Relaxed structures from a DFT study of C on N's site next to interstitial H in AlN (P63mc)

They can include metastable forms, forms that only their symmetry keeps from distorting, and reference structures, such as a clean host or a free molecule. Many lattices were held, and may come from another functional. Learned potentials proposed many of the starting structures, and made any amorphous part.

A supercell with the defect (80 Al, 1 C, 1 H and 79 N atoms, charge +1, net moment 1 μB), relaxed in HSE06:
161
Lattice="-12.4285 0 0 6.2142 -5.3817 9.9579 -1.5536 13.4542 0" pbc="T T T"
Al -12.441 1.806 0.001
Al -9.308 1.806 0.001
Al -6.21 1.799 0
Al -3.111 1.8 0
Al -10.875 4.488 0.002
Al -7.764 4.488 0.003
Al -4.661 4.486 0.004
Al -1.556 4.489 0.001
Al -12.428 7.176 0.002
Al -9.318 7.171 0.001
Al -6.213 7.174 0.004
Al -3.112 7.171 0.001
Al -7.762 9.864 -0.001
Al -4.666 9.864 0
H -12.431 11.428 1.625
C -10.88 -0.972 1.942
N -7.702 -0.883 1.889
N -4.66 -0.888 1.893
N -1.619 -0.884 1.891
N -9.318 1.793 1.899
N -6.21 1.801 1.899
N -3.11 1.802 1.899
N -0.003 1.793 1.898
N -10.876 4.482 1.902
N -7.766 4.484 1.904
N -4.661 4.486 1.905
N -1.553 4.486 1.9
N -9.317 7.165 1.903
N -6.214 7.172 1.907
N -3.111 7.167 1.903
N 0 7.18 1.903
N -10.857 9.862 1.902
N -7.763 9.865 1.905
N -4.666 9.865 1.905
N -1.572 9.862 1.903
Al -10.875 0.95 2.507
Al -7.754 0.908 2.492
Al -4.66 0.904 2.489
Al -1.568 0.908 2.492
Al -9.319 3.595 2.49
Al -6.211 3.59 2.491
Al -3.108 3.593 2.49
Al -0.004 3.595 2.49
Al -10.876 6.276 2.489
Al -7.764 6.273 2.495
Al -4.664 6.274 2.496
Al -1.553 6.277 2.489
Al -9.306 8.948 2.49
Al -3.123 8.949 2.49
Al -6.214 8.961 2.496
Al -0.001 8.965 2.499
Al -10.689 11.626 2.534
Al -1.738 11.627 2.54
Al -7.73 11.659 2.492
Al -4.698 11.659 2.492
N -9.307 -1.794 4.399
N -6.212 -1.791 4.391
N -3.111 -1.792 4.391
N -0.018 -1.796 4.405
N -7.766 0.898 4.39
N -4.661 0.898 4.391
N -1.555 0.897 4.39
N 1.553 0.893 4.388
N -9.323 3.584 4.389
N -6.214 3.587 4.392
N -3.106 3.588 4.39
N 0 3.585 4.388
N -7.766 6.278 4.403
N -4.663 6.279 4.403
N -1.552 6.279 4.389
N 1.552 6.277 4.389
N -9.322 8.969 4.388
N -6.215 8.967 4.403
N -3.108 8.969 4.389
N -0.001 8.973 4.392
Al -7.751 -0.884 4.999
Al -4.661 -0.892 4.987
Al -1.573 -0.884 5.001
Al 1.551 -0.898 4.976
Al -9.318 1.794 4.984
Al -6.211 1.796 4.982
Al -3.109 1.797 4.981
Al -0.006 1.796 4.984
Al -7.769 4.478 4.976
Al -4.66 4.479 4.976
Al -1.553 4.484 4.978
Al 1.552 4.483 4.977
Al -9.326 7.174 4.975
Al -6.214 7.174 4.987
Al -3.103 7.174 4.975
Al 0 7.173 4.978
Al -7.771 9.87 4.976
Al -4.658 9.869 4.976
Al -1.556 9.854 4.991
Al 1.554 9.855 4.989
N -6.221 -3.58 6.876
N -3.1 -3.58 6.876
N 0.001 -3.587 6.883
N 3.107 -3.586 6.881
N -7.768 -0.893 6.887
N -4.661 -0.896 6.884
N -1.554 -0.894 6.888
N 1.553 -0.9 6.871
N -6.214 1.794 6.883
N -3.106 1.791 6.881
N 0.001 1.792 6.88
N 3.105 1.79 6.88
N -7.77 4.477 6.879
N -4.658 4.477 6.879
N -1.551 4.483 6.878
N 1.553 4.483 6.877
N -9.328 7.179 6.876
N -6.213 7.177 6.917
N -3.098 7.179 6.876
N 0.001 7.178 6.876
Al -7.792 6.265 7.436
Al -4.635 6.265 7.435
Al -6.214 9.001 7.431
Al -6.215 -1.787 7.474
Al -3.106 -1.787 7.475
Al 0.001 -1.792 7.472
Al 3.105 -1.791 7.472
Al -7.768 0.901 7.475
Al -4.66 0.899 7.472
Al -1.552 0.9 7.475
Al 1.552 0.894 7.47
Al -6.214 3.585 7.469
Al -3.1 3.582 7.467
Al 0.001 3.585 7.469
Al 3.1 3.582 7.467
Al -1.546 6.275 7.463
Al 1.548 6.275 7.463
Al -3.104 8.972 7.468
Al 0.001 8.969 7.47
Al 3.104 8.973 7.467
N -4.66 -4.454 9.352
N -1.553 -4.482 9.368
N 1.554 -4.483 9.368
N 4.66 -4.482 9.368
N -6.216 -1.79 9.371
N -3.106 -1.79 9.373
N 0.001 -1.791 9.37
N 3.106 -1.79 9.369
N -4.661 0.9 9.373
N -1.551 0.898 9.373
N 1.552 0.895 9.369
N 4.66 0.902 9.373
N -6.214 3.596 9.375
N -3.101 3.585 9.369
N 0.001 3.585 9.37
N 3.102 3.585 9.369
N -7.781 6.276 9.359
N -4.643 6.275 9.356
N -1.548 6.275 9.362
N 1.551 6.275 9.363
Al -6.21 7.195 9.682
Al -3.084 7.183 9.949
Al -4.648 4.471 9.951
Al 4.649 4.471 9.953
Al 0.001 7.178 9.951
Al 3.086 7.184 9.951
